Relaxed structures from a DFT study of Cu at the Σ7 (21-30)[0001] symmetric tilt grain boundary in hcp Ru

They can include metastable forms and reference structures, such as a clean host or a free molecule. Learned potentials proposed many of the starting structures, and made any amorphous part.

A periodic cell (CuRu107), relaxed in r2SCAN with the first 16 atoms held:
108
Lattice="4.2623 7.1544 0 -4.2623 7.1544 0 0 0 24.4834" pbc="T T T"
Ru 1.066 2.713 0.559
Ru -1.065 4.311 0.594
Ru 1.066 9.867 0.559
Ru -1.065 11.465 0.594
Ru -3.196 7.284 0.99
Ru 1.066 7.285 0.99
Ru -1.065 8.839 1.774
Ru 3.197 8.84 1.774
Ru 1.066 2.329 22.514
Ru 1.066 9.484 22.514
Ru -1.065 6.449 23.426
Ru 3.197 6.448 23.426
Ru 1.066 4.989 23.677
Ru 1.066 12.144 23.677
Ru -1.065 8.812 23.876
Ru 3.197 8.812 23.876
Ru 1.066 4.816 2.068
Ru 1.066 11.97 2.068
Ru -1.065 6.302 2.338
Ru 3.197 6.302 2.339
Ru 1.066 2.238 3.128
Ru 1.066 9.393 3.128
Ru -1.065 3.786 3.301
Ru -1.066 10.94 3.301
Ru -3.196 6.85 3.831
Ru 1.066 6.85 3.831
Ru -1.065 8.368 4.287
Ru 3.198 8.367 4.286
Ru 1.067 4.299 4.772
Ru 1.065 11.453 4.772
Ru -1.065 5.84 5.032
Ru 3.198 5.84 5.033
Ru -3.196 8.886 5.738
Ru 1.066 8.886 5.737
Ru -1.065 3.267 5.982
Ru -1.065 10.421 5.985
Ru -3.197 6.352 6.517
Ru 1.065 6.352 6.517
Ru -1.065 7.876 6.924
Ru 3.197 7.875 6.92
Ru 1.066 3.797 7.442
Ru 1.065 10.952 7.442
Ru -1.065 5.33 7.669
Ru -1.065 12.483 7.672
Ru -3.195 8.407 8.4
Ru 1.064 8.407 8.4
Ru -1.065 2.78 8.67
Ru -1.066 9.94 8.675
Ru -3.196 5.845 9.104
Ru 1.066 5.845 9.104
Ru 3.197 7.364 9.545
Ru -1.065 7.363 9.554
Ru 1.074 3.278 10.146
Ru 1.058 10.433 10.146
Ru -1.066 4.824 10.27
Ru -1.066 11.997 10.288
Ru -3.187 7.875 11.169
Ru 1.057 7.875 11.168
Ru -1.066 2.238 11.367
Ru -1.066 9.367 11.439
Ru -3.193 5.519 11.633
Ru 1.06 5.519 11.633
Ru 1.048 2.85 12.833
Ru -1.066 4.448 12.806
Ru 1.084 10.004 12.833
Ru -1.065 11.634 12.823
Cu 3.196 7.122 13.002
Ru -1.065 7.033 13.213
Ru -3.183 5.499 14.023
Ru 1.054 5.499 14.023
Ru -1.065 2.33 14.325
Ru -1.065 9.504 14.299
Ru -3.187 7.982 14.576
Ru 1.055 7.982 14.577
Ru -1.065 4.908 15.37
Ru -1.065 12.081 15.383
Ru 1.066 3.374 15.546
Ru 1.065 10.529 15.547
Ru 3.197 7.446 16.129
Ru -1.065 7.466 16.07
Ru -3.188 5.943 16.539
Ru 1.058 5.943 16.54
Ru -1.065 2.86 17.015
Ru -1.065 10.03 17.007
Ru -3.19 8.482 17.273
Ru 1.061 8.482 17.274
Ru -1.065 5.431 17.99
Ru 3.197 5.429 17.995
Ru 1.064 3.895 18.234
Ru 1.068 11.05 18.234
Ru 3.197 7.966 18.746
Ru -1.066 7.965 18.759
Ru -3.193 6.442 19.169
Ru 1.063 6.442 19.17
Ru -1.065 3.367 19.692
Ru -1.066 10.519 19.69
Ru 1.065 1.833 19.912
Ru 1.067 8.988 19.912
Ru -1.065 5.914 20.644
Ru 3.197 5.913 20.647
Ru 1.067 4.386 20.919
Ru 1.065 11.54 20.919
Ru -1.065 8.475 21.348
Ru 3.197 8.473 21.349
Ru -3.197 6.959 21.798
Ru 1.066 6.959 21.798
Ru -1.065 3.902 22.401
Ru -1.065 11.056 22.401

A periodic cell (CuRu107), relaxed in r2SCAN with the first 16 atoms held:
108
Lattice="4.2623 7.1544 0 -4.2623 7.1544 0 0 0 24.4834" pbc="T T T"
Ru 1.066 2.713 0.559
Ru -1.065 4.311 0.594
Ru 1.066 9.867 0.559
Ru -1.065 11.465 0.594
Ru -3.196 7.284 0.99
Ru 1.066 7.285 0.99
Ru -1.065 8.839 1.774
Ru 3.197 8.84 1.774
Ru 1.066 2.329 22.514
Ru 1.066 9.484 22.514
Ru -1.065 6.449 23.426
Ru 3.197 6.448 23.426
Ru 1.066 4.989 23.677
Ru 1.066 12.144 23.677
Ru -1.065 8.812 23.876
Ru 3.197 8.812 23.876
Ru 1.066 4.806 2.079
Ru 1.066 11.961 2.077
Ru -1.065 6.295 2.352
Ru 3.196 6.295 2.352
Ru 1.066 2.22 3.137
Ru 1.066 9.374 3.137
Ru -1.066 3.771 3.309
Ru -1.065 10.925 3.309
Ru -3.196 6.83 3.849
Ru 1.066 6.831 3.848
Ru -1.064 8.344 4.298
Ru 3.197 8.344 4.298
Ru 1.066 4.27 4.788
Ru 1.066 11.426 4.786
Ru -1.06 5.814 5.05
Ru 3.193 5.814 5.05
Ru 1.066 8.849 5.758
Ru -3.196 8.854 5.756
Ru -1.063 3.235 6.004
Ru -1.066 10.389 6.004
Ru -3.196 6.314 6.523
Ru 1.066 6.313 6.552
Ru -1.065 7.834 6.945
Ru 3.198 7.834 6.945
Ru 1.066 3.758 7.475
Ru 1.066 10.916 7.465
Ru -1.063 5.294 7.685
Ru -1.066 12.449 7.685
Ru -3.196 8.365 8.433
Ru 1.066 8.35 8.433
Ru -1.071 2.728 8.684
Ru -1.059 9.882 8.684
Ru -3.196 5.816 9.102
Ru 1.067 5.808 9.156
Ru -1.054 7.324 9.616
Ru 3.186 7.324 9.616
Ru 1.066 3.185 10.146
Ru 1.067 10.345 10.177
Ru -1.098 4.775 10.285
Ru -1.032 11.93 10.285
Ru -3.196 7.898 11.262
Ru 1.067 7.861 11.301
Ru -1.072 2.17 11.465
Ru -1.057 9.324 11.464
Cu 1.066 5.336 11.564
Ru -3.197 5.513 11.61
Ru 1.067 2.925 12.831
Ru -1.091 4.495 12.776
Ru -1.039 11.65 12.776
Ru 1.066 10.076 12.852
Ru -1.083 7.096 13.186
Ru 3.214 7.096 13.187
Ru 1.066 5.541 13.935
Ru -3.196 5.529 14.006
Ru -1.064 2.395 14.303
Ru -1.065 9.549 14.303
Ru -3.196 8.065 14.549
Ru 1.066 8.05 14.533
Ru -1.066 4.967 15.348
Ru -1.065 12.122 15.348
Ru 1.066 3.436 15.517
Ru 1.066 10.58 15.538
Ru -1.065 7.507 16.046
Ru 3.198 7.507 16.046
Ru -3.196 5.984 16.517
Ru 1.067 5.975 16.475
Ru -1.062 2.903 17.001
Ru -1.067 10.058 17.001
Ru -3.196 8.515 17.256
Ru 1.067 8.509 17.259
Ru -1.06 5.464 17.962
Ru 3.192 5.464 17.962
Ru 1.066 3.93 18.218
Ru 1.066 11.084 18.218
Ru -1.065 7.995 18.74
Ru 3.196 7.995 18.74
Ru -3.196 6.469 19.155
Ru 1.066 6.471 19.15
Ru -1.065 3.393 19.675
Ru -1.065 10.547 19.675
Ru 1.066 1.862 19.898
Ru 1.066 9.014 19.899
Ru -1.065 5.93 20.631
Ru 3.197 5.93 20.632
Ru 1.066 4.4 20.909
Ru 1.066 11.555 20.912
Ru -1.065 8.493 21.336
Ru 3.198 8.492 21.336
Ru -3.196 6.969 21.788
Ru 1.066 6.969 21.787
Ru -1.064 3.909 22.396
Ru -1.065 11.063 22.396

A periodic cell (CuRu107), relaxed in r2SCAN with the first 16 atoms held:
108
Lattice="4.2623 7.1544 0 -4.2623 7.1544 0 0 0 24.4834" pbc="T T T"
Ru 1.066 2.713 0.559
Ru -1.065 4.311 0.594
Ru 1.066 9.867 0.559
Ru -1.065 11.465 0.594
Ru -3.196 7.284 0.99
Ru 1.066 7.285 0.99
Ru -1.065 8.839 1.774
Ru 3.197 8.84 1.774
Ru 1.066 2.329 22.514
Ru 1.066 9.484 22.514
Ru -1.065 6.449 23.426
Ru 3.197 6.448 23.426
Ru 1.066 4.989 23.677
Ru 1.066 12.144 23.677
Ru -1.065 8.812 23.876
Ru 3.197 8.812 23.876
Ru 1.067 4.811 2.075
Ru 1.066 11.965 2.075
Ru -1.065 6.301 2.347
Ru 3.197 6.3 2.348
Ru 1.066 2.234 3.134
Ru 1.066 9.388 3.134
Ru -1.065 3.781 3.309
Ru -1.065 10.934 3.311
Ru -3.196 6.845 3.841
Ru 1.067 6.845 3.842
Ru -1.064 8.364 4.295
Ru 3.198 8.363 4.295
Ru 1.067 4.291 4.785
Ru 1.067 11.446 4.785
Ru -1.064 5.836 5.044
Ru 3.198 5.834 5.044
Ru -3.195 8.877 5.75
Ru 1.066 8.877 5.751
Ru -1.064 3.257 6.001
Ru -1.064 10.416 6.001
Ru -3.199 6.341 6.532
Ru 1.069 6.341 6.532
Ru -1.064 7.866 6.936
Ru 3.198 7.867 6.938
Ru 1.066 3.79 7.46
Ru 1.067 10.944 7.46
Ru -1.064 5.319 7.681
Ru -1.064 12.47 7.707
Ru -3.198 8.398 8.413
Ru 1.069 8.398 8.413
Ru -1.064 2.77 8.693
Ru -1.064 9.928 8.7
Ru -3.199 5.844 9.121
Ru 1.072 5.843 9.122
Ru -1.064 7.361 9.576
Ru 3.198 7.359 9.585
Ru 1.058 3.25 10.181
Ru 1.075 10.404 10.181
Ru -1.065 4.848 10.281
Ru -1.064 11.962 10.323
Ru -3.191 7.873 11.215
Ru 1.064 7.873 11.216
Ru -1.064 9.323 11.415
Ru -1.064 2.168 11.451
Ru -3.186 5.481 11.638
Ru 1.057 5.481 11.638
Ru 1.057 2.88 12.836
Ru -1.065 4.45 12.804
Ru 1.078 10.034 12.836
Cu -1.064 11.594 12.809
Ru -1.065 7.063 13.2
Ru 3.197 7.066 13.216
Ru -3.165 5.481 14.001
Ru 1.035 5.482 14.001
Ru -1.064 2.323 14.296
Ru -1.065 9.502 14.336
Ru -3.193 8.016 14.553
Ru 1.063 8.016 14.553
Ru -1.065 12.078 15.333
Ru -1.065 4.943 15.372
Ru 1.059 3.386 15.524
Ru 1.074 10.54 15.523
Ru -1.065 7.488 16.043
Ru 3.198 7.47 16.038
Ru -3.196 5.958 16.517
Ru 1.067 5.958 16.517
Ru -1.065 2.873 17.002
Ru -1.065 10.028 16.994
Ru -3.202 8.485 17.263
Ru 1.073 8.485 17.264
Ru -1.065 5.435 17.978
Ru 3.198 5.435 17.951
Ru 1.067 3.903 18.218
Ru 1.066 11.058 18.219
Ru -1.065 7.97 18.745
Ru 3.197 7.971 18.751
Ru -3.198 6.447 19.152
Ru 1.069 6.447 19.152
Ru -1.065 3.372 19.678
Ru -1.065 10.53 19.679
Ru 1.068 1.84 19.903
Ru 1.065 8.995 19.903
Ru -1.065 5.92 20.633
Ru 3.197 5.917 20.632
Ru 1.066 4.389 20.91
Ru 1.066 11.544 20.91
Ru -1.064 8.482 21.34
Ru 3.198 8.481 21.339
Ru -3.197 6.96 21.788
Ru 1.067 6.96 21.789
Ru -1.065 3.905 22.397
Ru -1.065 11.058 22.396

A periodic cell (CuRu107), relaxed in r2SCAN with the first 16 atoms held:
108
Lattice="4.2623 7.1544 0 -4.2623 7.1544 0 0 0 24.4834" pbc="T T T"
Ru 1.066 2.713 0.559
Ru -1.065 4.311 0.594
Ru 1.066 9.867 0.559
Ru -1.065 11.465 0.594
Ru -3.196 7.284 0.99
Ru 1.066 7.285 0.99
Ru -1.065 8.839 1.774
Ru 3.197 8.84 1.774
Ru 1.066 2.329 22.514
Ru 1.066 9.484 22.514
Ru -1.065 6.449 23.426
Ru 3.197 6.448 23.426
Ru 1.066 4.989 23.677
Ru 1.066 12.144 23.677
Ru -1.065 8.812 23.876
Ru 3.197 8.812 23.876
Ru 1.066 4.815 2.075
Ru 1.066 11.97 2.075
Ru -1.065 6.303 2.346
Ru 3.197 6.303 2.346
Ru 1.066 2.242 3.137
Ru 1.066 9.395 3.137
Ru -1.065 3.787 3.31
Ru -1.065 10.942 3.31
Ru -3.196 6.852 3.842
Ru 1.067 6.853 3.843
Ru -1.065 8.373 4.3
Ru 3.198 8.373 4.3
Ru 1.066 4.301 4.787
Ru 1.066 11.457 4.785
Ru -1.064 5.844 5.048
Ru 3.197 5.844 5.048
Ru -3.196 8.892 5.756
Ru 1.066 8.891 5.755
Ru -1.064 3.273 6.003
Ru -1.065 10.427 6.003
Ru -3.196 6.358 6.532
Ru 1.066 6.36 6.535
Ru -1.064 7.882 6.944
Ru 3.197 7.882 6.944
Ru 1.066 3.809 7.46
Ru 1.066 10.963 7.459
Ru -1.06 5.337 7.694
Ru -1.069 12.492 7.694
Ru -3.196 8.417 8.426
Ru 1.066 8.41 8.421
Ru -1.063 2.791 8.69
Ru -1.067 9.945 8.691
Ru -3.196 5.857 9.121
Ru 1.067 5.847 9.157
Ru -1.068 7.379 9.598
Ru 3.201 7.379 9.597
Ru 1.066 3.3 10.18
Ru 1.067 10.449 10.159
Ru -1.066 4.848 10.298
Ru -1.064 12.001 10.298
Ru -3.195 7.95 11.237
Ru 1.067 7.903 11.212
Ru -1.064 2.23 11.439
Ru -1.066 9.385 11.438
Ru -3.197 5.532 11.636
Ru 1.066 5.531 11.688
Ru 1.066 2.932 12.848
Ru -1.087 4.49 12.838
Ru 1.066 10.066 12.823
Ru -1.043 11.644 12.838
Ru -1.143 7.087 13.124
Ru 3.271 7.086 13.123
Ru -3.196 5.499 14.014
Cu 1.065 5.481 14.069
Ru -1.07 2.351 14.289
Ru -1.06 9.505 14.29
Ru -3.197 8.047 14.536
Ru 1.065 8.011 14.509
Ru -1.084 4.904 15.365
Ru -1.047 12.059 15.365
Ru 1.065 10.503 15.536
Ru 1.066 3.337 15.555
Ru -1.053 7.455 16.029
Ru 3.185 7.455 16.028
Ru 1.066 5.937 16.515
Ru -3.196 5.955 16.529
Ru -1.067 2.859 17.008
Ru -1.064 10.014 17.008
Ru -3.197 8.484 17.238
Ru 1.066 8.465 17.244
Ru -1.067 5.43 17.976
Ru 3.199 5.43 17.976
Ru 1.066 3.895 18.211
Ru 1.066 11.05 18.213
Ru -1.068 7.959 18.739
Ru 3.199 7.959 18.739
Ru 1.066 6.431 19.142
Ru -3.197 6.434 19.162
Ru -1.065 3.362 19.676
Ru -1.066 10.517 19.676
Ru 1.066 1.83 19.903
Ru 1.066 8.982 19.898
Ru -1.063 5.91 20.633
Ru 3.194 5.91 20.633
Ru 1.066 4.382 20.912
Ru 1.066 11.536 20.912
Ru -1.063 8.473 21.339
Ru 3.196 8.473 21.339
Ru -3.196 6.956 21.786
Ru 1.066 6.957 21.786
Ru -1.065 3.903 22.4
Ru -1.065 11.057 22.4

A periodic cell (CuRu107), relaxed in r2SCAN with the first 16 atoms held:
108
Lattice="4.2623 7.1544 0 -4.2623 7.1544 0 0 0 24.4834" pbc="T T T"
Ru 1.066 2.713 0.559
Ru -1.065 4.311 0.594
Ru 1.066 9.867 0.559
Ru -1.065 11.465 0.594
Ru -3.196 7.284 0.99
Ru 1.066 7.285 0.99
Ru -1.065 8.839 1.774
Ru 3.197 8.84 1.774
Ru 1.066 2.329 22.514
Ru 1.066 9.484 22.514
Ru -1.065 6.449 23.426
Ru 3.197 6.448 23.426
Ru 1.066 4.989 23.677
Ru 1.066 12.144 23.677
Ru -1.065 8.812 23.876
Ru 3.197 8.812 23.876
Ru 1.066 4.811 2.069
Ru 1.067 11.966 2.069
Ru -1.065 6.298 2.339
Ru 3.197 6.299 2.342
Ru 1.067 2.224 3.131
Ru 1.065 9.378 3.131
Ru -1.065 3.775 3.299
Ru -1.065 10.932 3.298
Ru -3.199 6.837 3.835
Ru 1.07 6.837 3.835
Ru -1.065 8.349 4.305
Ru 3.198 8.351 4.291
Ru 1.068 4.283 4.774
Ru 1.064 11.437 4.774
Ru -1.065 5.823 5.027
Ru 3.198 5.825 5.035
Ru -3.2 8.873 5.743
Ru 1.07 8.874 5.743
Ru -1.065 3.262 6.006
Ru -1.065 10.402 5.994
Ru -3.2 6.328 6.513
Ru 1.07 6.328 6.513
Ru -1.065 7.845 6.888
Ru 3.197 7.856 6.925
Ru 1.064 10.932 7.45
Ru 1.068 3.778 7.45
Ru -1.065 5.314 7.666
Ru -1.065 12.445 7.676
Ru -3.21 8.362 8.413
Ru 1.08 8.362 8.414
Ru -1.065 2.745 8.677
Ru -1.065 9.894 8.672
Ru -3.217 5.841 9.097
Ru 1.088 5.841 9.097
Cu -1.065 7.358 9.623
Ru 3.198 7.353 9.586
Ru 1.073 3.236 10.154
Ru -1.065 4.796 10.242
Ru 1.061 10.39 10.154
Ru -1.065 11.965 10.275
Ru -3.227 7.9 11.223
Ru 1.097 7.899 11.223
Ru -1.065 2.206 11.444
Ru -1.065 9.353 11.444
Ru -3.173 5.508 11.612
Ru 1.042 5.508 11.612
Ru 1.068 2.89 12.847
Ru -1.065 4.478 12.801
Ru 1.065 10.045 12.847
Ru -1.065 11.622 12.792
Ru -1.065 7.054 13.22
Ru 3.196 7.056 13.225
Ru -3.201 5.497 14.006
Ru 1.071 5.497 14.006
Ru -1.064 2.377 14.314
Ru -1.064 9.52 14.312
Ru -3.202 8.035 14.574
Ru 1.071 8.035 14.574
Ru -1.065 4.941 15.368
Ru -1.065 12.1 15.367
Ru 1.067 3.399 15.546
Ru 1.065 10.553 15.546
Ru -1.065 7.485 16.066
Ru 3.197 7.485 16.072
Ru -3.195 5.966 16.524
Ru 1.066 5.966 16.524
Ru -1.065 2.883 17.017
Ru -1.065 10.037 17.015
Ru -3.195 8.494 17.273
Ru 1.066 8.494 17.273
Ru -1.065 5.446 17.981
Ru 3.197 5.447 17.979
Ru 1.067 3.913 18.231
Ru 1.066 11.067 18.231
Ru -1.065 7.98 18.753
Ru 3.197 7.981 18.755
Ru -3.196 6.456 19.164
Ru 1.066 6.456 19.164
Ru -1.065 3.379 19.686
Ru -1.065 10.534 19.686
Ru 1.066 1.848 19.91
Ru 1.066 9.002 19.91
Ru -1.065 5.922 20.641
Ru 3.197 5.921 20.641
Ru 1.066 4.393 20.918
Ru 1.066 11.547 20.917
Ru -1.065 8.483 21.346
Ru 3.198 8.482 21.345
Ru -3.196 6.963 21.796
Ru 1.066 6.963 21.796
Ru -1.065 3.905 22.401
Ru -1.065 11.059 22.401

A periodic cell (CuRu107), relaxed in r2SCAN with the first 16 atoms held:
108
Lattice="4.2623 7.1544 0 -4.2623 7.1544 0 0 0 24.4834" pbc="T T T"
Ru 1.066 2.713 0.559
Ru -1.065 4.311 0.594
Ru 1.066 9.867 0.559
Ru -1.065 11.465 0.594
Ru -3.196 7.284 0.99
Ru 1.066 7.285 0.99
Ru -1.065 8.839 1.774
Ru 3.197 8.84 1.774
Ru 1.066 2.329 22.514
Ru 1.066 9.484 22.514
Ru -1.065 6.449 23.426
Ru 3.197 6.448 23.426
Ru 1.066 4.989 23.677
Ru 1.066 12.144 23.677
Ru -1.065 8.812 23.876
Ru 3.197 8.812 23.876
Ru 1.066 4.814 2.072
Ru 1.067 11.968 2.073
Ru -1.065 6.302 2.344
Ru 3.197 6.302 2.344
Ru 1.066 2.237 3.133
Ru 1.066 9.392 3.133
Ru -1.065 3.785 3.307
Ru -1.065 10.939 3.306
Ru -3.196 6.849 3.837
Ru 1.066 6.849 3.837
Ru -1.064 8.367 4.293
Ru 3.198 8.367 4.293
Ru 1.066 4.296 4.782
Ru 1.066 11.45 4.782
Ru -1.065 5.839 5.043
Ru 3.197 5.839 5.042
Ru -3.197 8.884 5.747
Ru 1.067 8.884 5.748
Ru -1.065 3.264 5.997
Ru -1.065 10.418 5.998
Ru -3.197 6.35 6.528
Ru 1.066 6.35 6.527
Ru -1.065 7.875 6.933
Ru 3.198 7.874 6.936
Ru 1.066 3.796 7.453
Ru 1.066 10.951 7.453
Ru -1.065 5.328 7.683
Ru -1.065 12.481 7.684
Ru -3.197 8.406 8.411
Ru 1.067 8.406 8.411
Ru -1.065 2.782 8.686
Ru -1.065 9.935 8.686
Ru -3.197 5.844 9.121
Ru 1.068 5.844 9.122
Ru -1.065 7.363 9.565
Ru 3.197 7.362 9.575
Ru 1.063 3.271 10.171
Ru 1.069 10.425 10.171
Ru -1.065 4.842 10.288
Ru -1.065 11.978 10.297
Ru -3.19 7.886 11.193
Ru 1.061 7.886 11.193
Ru -1.065 9.358 11.435
Ru -1.065 2.183 11.451
Ru -3.214 5.514 11.654
Ru 1.082 5.514 11.654
Ru 1.068 2.872 12.841
Ru -1.065 4.47 12.812
Ru 1.065 10.027 12.841
Ru -1.065 11.638 12.854
Ru -1.066 7.056 13.24
Ru 3.198 7.062 13.158
Ru -3.187 5.498 14.041
Ru 1.058 5.499 14.041
Ru -1.065 2.342 14.294
Ru -1.065 9.502 14.309
Ru -3.188 8.026 14.559
Ru 1.056 8.025 14.559
Ru -1.065 4.919 15.385
Cu -1.065 12.07 15.405
Ru 1.048 3.378 15.533
Ru 1.084 10.532 15.534
Ru 3.197 7.468 16.037
Ru -1.065 7.471 16.076
Ru -3.177 5.945 16.528
Ru 1.047 5.945 16.528
Ru -1.065 2.833 17.002
Ru -1.065 10.004 17.017
Ru -3.2 8.472 17.27
Ru 1.07 8.472 17.27
Ru -1.065 5.441 17.988
Ru 3.197 5.434 17.982
Ru 1.061 3.902 18.22
Ru 1.072 11.056 18.22
Ru -1.066 7.987 18.735
Ru 3.197 7.961 18.743
Ru -3.193 6.447 19.165
Ru 1.063 6.447 19.165
Ru -1.065 3.369 19.677
Ru -1.065 10.523 19.675
Ru 1.063 1.838 19.908
Ru 1.07 8.992 19.908
Ru -1.065 5.908 20.645
Ru 3.197 5.909 20.617
Ru 1.064 4.382 20.912
Ru 1.067 11.537 20.911
Ru -1.065 8.47 21.343
Ru 3.198 8.471 21.344
Ru -3.198 6.955 21.793
Ru 1.068 6.955 21.792
Ru -1.065 3.9 22.4
Ru -1.065 11.059 22.399

A slab (CuRu107, net moment 3.6 μB), relaxed in r2SCAN with the first 16 atoms held:
108
Lattice="4.2623 7.1544 0 -4.2623 7.1544 0 0 0 36.46" pbc="T T F"
Ru 1.067 2.347 16.278
Ru 1.067 9.502 16.278
Ru -1.064 6.462 17.182
Ru 3.198 6.462 17.182
Ru 1.067 4.999 17.436
Ru 1.067 12.153 17.436
Ru -1.064 8.826 17.639
Ru 3.198 8.826 17.639
Ru 1.067 2.718 18.807
Ru -1.064 4.32 18.838
Ru 1.067 9.873 18.807
Ru -1.064 11.473 18.838
Ru -3.195 7.293 19.244
Ru 1.067 7.293 19.244
Ru -1.064 8.841 20.022
Ru 3.198 8.842 20.022
Ru -1.085 4.432 6.529
Ru -1.044 11.587 6.529
Cu 1.067 2.912 6.794
Ru 1.067 10.011 6.757
Ru -1.071 6.93 7.333
Ru 3.205 6.93 7.333
Ru -3.195 5.438 7.577
Ru 1.067 5.446 7.589
Ru -1.07 2.347 8.133
Ru -1.059 9.501 8.133
Ru -3.195 8.006 8.434
Ru 1.067 7.981 8.421
Ru -1.067 4.936 9.041
Ru -1.061 12.09 9.041
Ru 1.067 10.554 9.309
Ru 1.067 3.424 9.357
Ru -1.062 7.466 9.902
Ru 3.196 7.466 9.902
Ru -3.195 5.962 10.214
Ru 1.067 5.954 10.221
Ru -1.073 2.87 10.796
Ru -1.056 10.025 10.796
Ru -3.195 8.496 11.057
Ru 1.067 8.495 11.068
Ru -1.069 5.44 11.722
Ru 3.203 5.44 11.722
Ru 1.067 3.899 11.968
Ru 1.067 11.061 11.99
Ru -1.065 7.976 12.541
Ru 3.199 7.976 12.541
Ru -3.195 6.452 12.916
Ru 1.067 6.452 12.916
Ru -1.062 3.386 13.448
Ru -1.066 10.54 13.448
Ru 1.067 1.852 13.685
Ru 1.067 9.005 13.683
Ru -1.063 5.927 14.393
Ru 3.197 5.927 14.392
Ru 1.067 4.404 14.686
Ru 1.067 11.558 14.684
Ru -1.064 8.488 15.118
Ru 3.198 8.488 15.118
Ru -3.195 6.971 15.552
Ru 1.067 6.971 15.553
Ru -1.065 3.914 16.167
Ru -1.064 11.069 16.167
Ru 1.067 4.814 20.316
Ru 1.067 11.969 20.316
Ru -1.064 6.302 20.596
Ru 3.198 6.302 20.596
Ru 1.067 2.236 21.374
Ru 1.067 9.39 21.374
Ru -1.064 3.785 21.546
Ru -1.064 10.939 21.546
Ru -3.195 6.845 22.091
Ru 1.067 6.845 22.091
Ru -1.064 8.362 22.531
Ru 3.198 8.362 22.531
Ru 1.067 4.296 23.026
Ru 1.067 11.45 23.026
Ru -1.064 5.835 23.305
Ru 3.198 5.835 23.305
Ru -3.195 8.877 23.977
Ru 1.067 8.877 23.977
Ru -1.064 3.265 24.227
Ru -1.064 10.42 24.227
Ru -3.196 6.338 24.78
Ru 1.067 6.338 24.78
Ru -1.064 7.86 25.15
Ru 3.198 7.86 25.15
Ru 1.067 3.783 25.695
Ru 1.067 10.938 25.695
Ru -1.064 5.309 25.961
Ru -1.064 12.463 25.961
Ru -3.195 8.409 26.614
Ru 1.067 8.409 26.614
Ru -1.064 2.785 26.908
Ru -1.064 9.939 26.908
Ru -3.196 5.825 27.438
Ru 1.067 5.825 27.437
Ru -1.064 7.34 27.795
Ru 3.198 7.34 27.794
Ru 1.067 3.287 28.35
Ru 1.067 10.441 28.351
Ru -1.064 4.813 28.642
Ru -1.064 11.967 28.643
Ru -3.196 7.731 29.194
Ru 1.067 7.731 29.194
Ru -1.064 2.219 29.443
Ru -1.065 9.373 29.443
Ru -3.194 5.501 29.959
Ru 1.066 5.501 29.959

A slab (CuRu107, net moment 6.9 μB), relaxed in r2SCAN with the first 16 atoms held:
108
Lattice="4.2623 7.1544 0 -4.2623 7.1544 0 0 0 36.46" pbc="T T F"
Ru 1.067 2.347 16.278
Ru 1.067 9.502 16.278
Ru -1.064 6.462 17.182
Ru 3.198 6.462 17.182
Ru 1.067 4.999 17.436
Ru 1.067 12.153 17.436
Ru -1.064 8.826 17.639
Ru 3.198 8.826 17.639
Ru 1.067 2.718 18.807
Ru -1.064 4.32 18.838
Ru 1.067 9.873 18.807
Ru -1.064 11.473 18.838
Ru -3.195 7.293 19.244
Ru 1.067 7.293 19.244
Ru -1.064 8.841 20.022
Ru 3.198 8.842 20.022
Ru -1.064 4.442 6.504
Ru -1.064 11.597 6.504
Ru 1.067 2.882 6.757
Ru 1.067 10.037 6.757
Ru -1.064 6.93 7.323
Ru 3.198 6.93 7.323
Ru -3.195 5.443 7.581
Ru 1.067 5.443 7.581
Ru -1.064 2.341 8.143
Ru -1.064 9.495 8.143
Ru -3.195 8.003 8.432
Ru 1.067 8.003 8.432
Ru -1.064 4.934 9.028
Ru -1.064 12.088 9.028
Ru 1.067 3.41 9.304
Ru 1.067 10.564 9.304
Ru -1.064 7.469 9.899
Ru 3.198 7.469 9.899
Ru -3.195 5.951 10.221
Ru 1.067 5.951 10.221
Ru -1.064 2.875 10.799
Ru -1.064 10.03 10.799
Ru -3.195 8.494 11.066
Ru 1.067 8.494 11.066
Ru -1.064 5.438 11.723
Ru 3.198 5.438 11.723
Ru 1.067 3.908 11.991
Ru 1.067 11.062 11.991
Ru -1.064 7.978 12.538
Ru 3.198 7.978 12.538
Ru -3.195 6.455 12.91
Ru 1.067 6.455 12.911
Ru -1.064 3.386 13.45
Ru -1.064 10.541 13.45
Ru 1.067 1.853 13.683
Ru 1.067 9.008 13.683
Ru -1.064 5.928 14.391
Ru 3.198 5.928 14.391
Ru 1.067 4.403 14.683
Ru 1.067 11.557 14.684
Ru -1.064 8.488 15.117
Ru 3.198 8.488 15.116
Ru -3.195 6.971 15.552
Ru 1.067 6.971 15.552
Ru -1.064 3.916 16.167
Ru -1.064 11.07 16.167
Ru 1.067 4.815 20.319
Ru 1.067 11.97 20.315
Ru -1.064 6.303 20.598
Ru 3.198 6.303 20.598
Ru 1.067 2.238 21.374
Ru 1.067 9.393 21.375
Ru -1.065 3.787 21.545
Ru -1.064 10.941 21.545
Ru -3.195 6.848 22.091
Ru 1.067 6.848 22.089
Ru -1.063 8.364 22.531
Ru 3.196 8.364 22.531
Ru 1.067 4.297 23.023
Ru 1.067 11.451 23.025
Ru -1.06 5.837 23.304
Ru 3.193 5.837 23.304
Ru -3.195 8.882 23.973
Ru 1.067 8.88 23.976
Ru -1.063 3.268 24.221
Ru -1.066 10.422 24.221
Ru -3.195 6.338 24.78
Ru 1.067 6.332 24.809
Ru -1.067 7.859 25.147
Ru 3.201 7.859 25.147
Ru 1.067 3.787 25.699
Ru 1.067 10.946 25.687
Ru -1.067 5.313 25.97
Ru -1.061 12.467 25.97
Ru -3.195 8.414 26.616
Ru 1.067 8.396 26.624
Ru -1.066 2.778 26.904
Ru -1.063 9.932 26.904
Ru -3.195 5.843 27.432
Ru 1.067 5.848 27.436
Ru -1.067 7.346 27.782
Ru 3.201 7.346 27.782
Ru 1.067 3.301 28.337
Ru 1.067 10.408 28.363
Ru -1.113 4.795 28.618
Ru -1.016 11.949 28.618
Ru -3.195 7.739 29.208
Ru 1.067 7.836 29.187
Ru -1.024 2.246 29.435
Ru -1.105 9.4 29.435
Cu 1.067 5.35 29.94
Ru -3.196 5.477 29.957
